Relaxed surfaces of BiAsO3 (P21/c)

Miller indices refer to the conventional cell with roughly a = 4.5 Å, b = 12.6 Å, c = 6.8 Å, beta = 125.8°. A slab's termination, or an adsorbate's site, needn't be the most stable one. Unless it was free, the lattice is the bulk crystal's, which may come from another functional.

A (010) slab (4 As, 4 Bi and 12 O atoms), relaxed in r2SCAN:
20
Lattice="4.5376 0 0 0.5783 5.4821 0 0 0 25.1095" pbc="T T F"
As 4.883 4.325 7.244
O 2.062 3.937 7.378
O 4.451 2.728 7.955
Bi 2.433 1.935 8.074
O 4.72 5.377 8.689
O 2.259 2.573 10.085
Bi 4.941 4.587 10.669
O 2.42 5.421 10.698
As 2.246 1.476 11.498
O 3.964 1.047 11.576
O 1.152 4.435 13.533
As 2.87 4.006 13.611
O 2.695 0.061 14.411
Bi 0.175 0.895 14.441
O 2.857 2.909 15.024
O 0.396 0.105 16.421
Bi 2.683 3.547 17.036
O 0.665 2.754 17.155
O 3.054 1.545 17.731
As 0.233 1.157 17.866
